Relaxed point defects in LuYO4 (Cm)

Each is one defect in a periodic cell, named by the atoms that it adds and removes. Nearby atoms may have rearranged, and its site needn't be the most stable one. Unless it was free, the lattice is the bulk crystal's, which may come from another functional.

One interstitial H atom (HLu6O24Y6, net moment 1 μB), relaxed in r2SCAN with the lattice free:
37
Lattice="-4.0854 -1.8318 6.1103 -6.8383 3.6517 0.0401 -6.8431 -7.3124 0.0448" pbc="T T T"
Lu -6.876 0.001 0.042
Lu -10.26 -5.425 0.066
Lu -6.829 -3.631 0.06
O -8.062 -5.467 0.495
O -4.648 -3.653 0.509
O -11.478 -3.615 0.54
O -8.081 -1.817 0.527
O -4.746 0.006 0.543
O -8.037 1.851 0.474
O -3.338 -1.791 2.183
O -10.248 -5.469 2.285
O -13.653 -3.637 2.315
O -6.826 -3.622 2.314
O -10.249 -1.825 2.314
O -6.828 -0.004 2.305
Y -8.055 -5.469 2.805
Y -4.602 -3.623 2.799
Y -4.604 0.011 2.819
Y -8.033 1.855 2.792
Y -11.477 -3.645 2.854
Y -8.099 -1.816 2.863
O -5.098 -1.806 4.074
O -8.802 -7.277 4.197
O -12.245 -5.476 4.235
O -8.878 -3.718 4.182
O -12.243 -1.812 4.214
O -8.849 0.085 4.163
H -6.028 -1.809 4.522
O -10.126 -7.242 4.837
O -13.588 -5.469 4.842
O -10.194 -3.666 4.832
O -13.579 -1.821 4.836
O -10.141 -0.023 4.847
O -7.205 -1.812 5.027
Lu -7.493 -3.684 6.121
Lu -17.704 -5.467 6.171
Lu -14.333 -3.643 6.17

One O vacancy (Lu16O63Y16), relaxed in r2SCAN:
95
Lattice="6.1385 -7.2992 6.0585 6.1385 7.2992 6.0585 -7.4013 21.8975 6.0824" pbc="T T T"
Lu 0.025 0 0.03
O -0.009 3.651 2.242
Y 2.297 0 2.783
Y 2.16 3.675 2.76
Y -1.232 5.468 2.779
O 1.496 1.804 4.146
O 1.41 5.49 4.139
O -1.954 10.967 4.154
O 3.465 3.689 4.755
O 0.074 5.48 4.758
O 0.074 9.118 4.758
Lu 6.026 0 5.987
Lu 6.125 -3.652 6.057
Lu 2.726 1.908 6.092
Lu 6.125 3.652 6.057
Lu 2.755 5.501 6.07
Lu 2.755 9.097 6.07
Lu -0.658 10.929 6.096
Lu -4.023 16.4 6.079
O 4.864 -1.839 6.526
O 4.864 1.839 6.526
O 4.92 5.49 6.546
O 1.519 7.299 6.537
O 4.92 9.109 6.546
O -1.833 12.786 6.542
O -1.833 16.411 6.542
O -5.259 18.211 6.529
O 1.52 3.679 6.553
O 1.52 10.919 6.553
O 6.089 0 8.262
O 6.129 3.648 8.301
O 2.756 5.49 8.318
O 6.187 7.299 8.327
O 2.756 9.108 8.318
O -0.663 10.918 8.331
O 2.728 12.734 8.321
O -0.583 14.598 8.293
O -0.663 18.279 8.331
O -4.057 20.012 8.27
Y 8.269 0 8.8
Y 4.906 1.831 8.838
Y 8.298 3.624 8.818
Y 4.94 5.489 8.847
Y 1.517 7.299 8.84
Y 4.94 9.11 8.847
Y -1.836 12.773 8.847
Y 1.57 14.598 8.84
Y -1.836 16.424 8.847
Y 1.505 10.914 8.861
Y 1.505 18.282 8.861
Y -1.929 20.142 8.901
O 7.548 1.809 10.198
O 7.634 5.495 10.204
O 4.202 7.299 10.227
O 0.762 9.098 10.227
O 4.185 10.93 10.213
O 0.786 12.767 10.194
O 4.152 14.598 10.177
O 0.786 16.43 10.194
O -2.603 18.235 10.216
O 0.762 20.099 10.227
O -2.953 21.897 10.18
O -2.603 25.56 10.216
O 9.616 0 10.785
O 9.603 3.61 10.813
O 6.297 5.484 10.833
O 2.853 7.299 10.813
O 6.297 9.114 10.833
O 2.846 10.919 10.826
O -0.536 12.777 10.842
O 2.829 14.598 10.824
O -0.536 16.419 10.842
O 2.846 18.277 10.826
O -0.581 20.086 10.828
O -0.581 23.708 10.828
Lu 5.553 7.299 12.126
Lu 2.108 12.752 12.12
Lu 5.481 14.598 12.136
Lu 2.108 16.444 12.12
Lu 2.115 20.096 12.138
Lu 8.865 5.391 12.15
Lu 5.48 10.968 12.155
O 7.798 7.299 12.543
O 4.259 12.785 12.603
O 0.931 14.598 12.623
O 4.259 16.412 12.603
O 0.88 18.284 12.588
O 0.855 21.897 12.589
O 2.081 16.484 14.329
O 8.866 9.164 14.38
O 5.492 14.598 14.363
O 2.124 20.092 14.371
O 2.124 23.703 14.371
Y 4.209 16.354 14.96
O 3.568 21.897 16.286

One interstitial H atom (HLu11O44Y11, charge +1), loosely relaxed in r2SCAN:
67
Lattice="-0.6314 -7.2992 6.0705 -7.4013 0 6.0824 -2.7535 -9.1239 -6.0645" pbc="T T T"
O -2.736 -9.087 -3.836
Y -3.93 -10.928 -3.295
Y -3.959 -7.275 -3.304
O -4.7 -9.104 -1.964
O -1.312 -3.622 -1.949
O -2.654 -10.938 -1.288
O -6.031 -9.105 -1.311
O -2.641 -7.302 -1.329
Lu -3.404 -12.779 -0.016
Lu -6.764 -10.918 -0.005
Lu -3.404 -9.106 -0.013
Lu -6.753 -7.274 -0.012
Lu -3.303 -5.538 -0.041
O -1.182 -5.474 0.449
O -4.605 -14.582 0.466
O -4.596 -10.938 0.455
O -7.966 -9.09 0.469
O -4.588 -7.282 0.461
O -1.163 -1.769 0.46
O -6.756 -14.564 2.247
O -3.372 -12.758 2.245
O -6.747 -10.919 2.24
O -3.38 -9.096 2.245
O -6.738 -7.28 2.249
O -3.397 -5.407 2.178
O -3.367 -1.834 2.192
Y -4.568 -10.932 2.73
Y -1.196 -5.445 2.749
Y -7.969 -12.747 2.768
Y -7.97 -9.099 2.766
Y -4.582 -7.271 2.764
Y -7.97 -5.464 2.788
Y -4.585 -3.617 2.815
O -8.705 -14.566 4.126
O -8.75 -10.925 4.086
O -8.697 -7.284 4.138
O -1.936 -7.259 4.102
O -5.321 -5.444 4.121
O -1.954 -3.63 4.101
O -5.321 -1.8 4.117
O -5.327 -12.704 4.155
O -5.315 -9.184 4.199
O -10.05 -14.572 4.746
O -3.272 -7.238 4.738
O -3.288 -3.622 4.748
O -6.678 -12.725 4.772
O -3.269 -10.917 4.783
O -6.684 -9.138 4.777
O -6.656 -5.454 4.762
O -6.658 -1.8 4.753
H -5.291 -10.744 5.396
Lu -10.745 -16.378 6.064
Lu -7.587 -10.936 6.056
Lu -3.896 -8.981 6.057
Lu -7.367 -7.291 6.066
Lu -4.01 -5.426 6.066
Lu -7.378 -3.623 6.06
O -5.277 -10.911 6.368
O -5.201 -7.262 6.535
O -5.226 -3.616 6.532
O -8.648 -12.778 6.554
O -8.651 -9.089 6.551
O -7.37 -10.931 8.283
O -7.374 -7.28 8.309
O -7.39 -3.63 8.302
Y -8.601 -9.092 8.849
Y -5.209 -7.271 8.844

One interstitial H atom (HLu11O44Y11, charge -1), loosely relaxed in r2SCAN:
67
Lattice="-0.6314 -7.2992 6.0705 -7.4013 0 6.0824 -2.7535 -9.1239 -6.0645" pbc="T T T"
O -2.737 -9.086 -3.834
Y -3.933 -10.936 -3.309
Y -3.968 -7.27 -3.311
O -4.701 -9.094 -1.958
O -2.665 -10.923 -1.32
O -6.035 -9.085 -1.308
O -2.664 -7.292 -1.326
Lu -3.388 -12.752 -0.01
Lu -6.769 -10.913 -0.008
Lu -3.387 -9.106 -0.004
Lu -6.778 -7.25 0.005
Lu -3.348 -5.525 -0.002
O -4.603 -10.927 0.445
O -4.614 -14.572 0.461
O -7.969 -9.073 0.48
O -4.613 -7.289 0.465
O -1.214 -5.479 0.452
O -1.203 -1.775 0.455
O -6.774 -14.565 2.228
O -3.395 -12.752 2.232
O -6.757 -10.915 2.243
O -3.39 -9.098 2.236
O -6.752 -7.248 2.24
O -3.363 -5.451 2.227
O -3.353 -1.799 2.232
Y -7.995 -12.741 2.746
Y -4.565 -10.924 2.774
Y -7.961 -9.066 2.775
Y -4.593 -7.272 2.761
Y -1.19 -5.463 2.751
Y -7.969 -5.358 2.834
Y -4.6 -3.623 2.754
O -8.361 -3.619 4.02
O -8.723 -14.567 4.126
O -5.384 -12.822 4.107
O -8.747 -10.914 4.079
O -5.378 -9.02 4.111
O -8.716 -7.261 4.143
O -1.934 -7.274 4.127
O -5.31 -5.459 4.116
O -1.943 -3.631 4.108
O -5.299 -1.781 4.117
O -6.719 -12.768 4.745
O -10.062 -14.574 4.763
O -6.706 -9.086 4.767
O -3.28 -7.262 4.753
O -6.618 -5.553 4.803
O -3.28 -3.621 4.754
O -6.609 -1.703 4.799
O -3.765 -10.928 4.872
H -4.69 -10.924 5.276
Lu -7.43 -3.629 5.936
Lu -7.447 -10.928 6.047
Lu -10.763 -16.379 6.077
Lu -3.971 -9.031 6.07
Lu -7.395 -7.305 6.091
Lu -4.026 -5.436 6.05
O -8.649 -12.746 6.535
O -8.647 -9.104 6.54
O -5.232 -3.612 6.509
O -5.336 -10.927 6.605
O -5.22 -7.273 6.553
O -7.325 -10.923 8.192
O -7.369 -7.28 8.324
O -7.405 -3.636 8.3
Y -5.216 -7.269 8.846
Y -8.596 -9.184 8.903
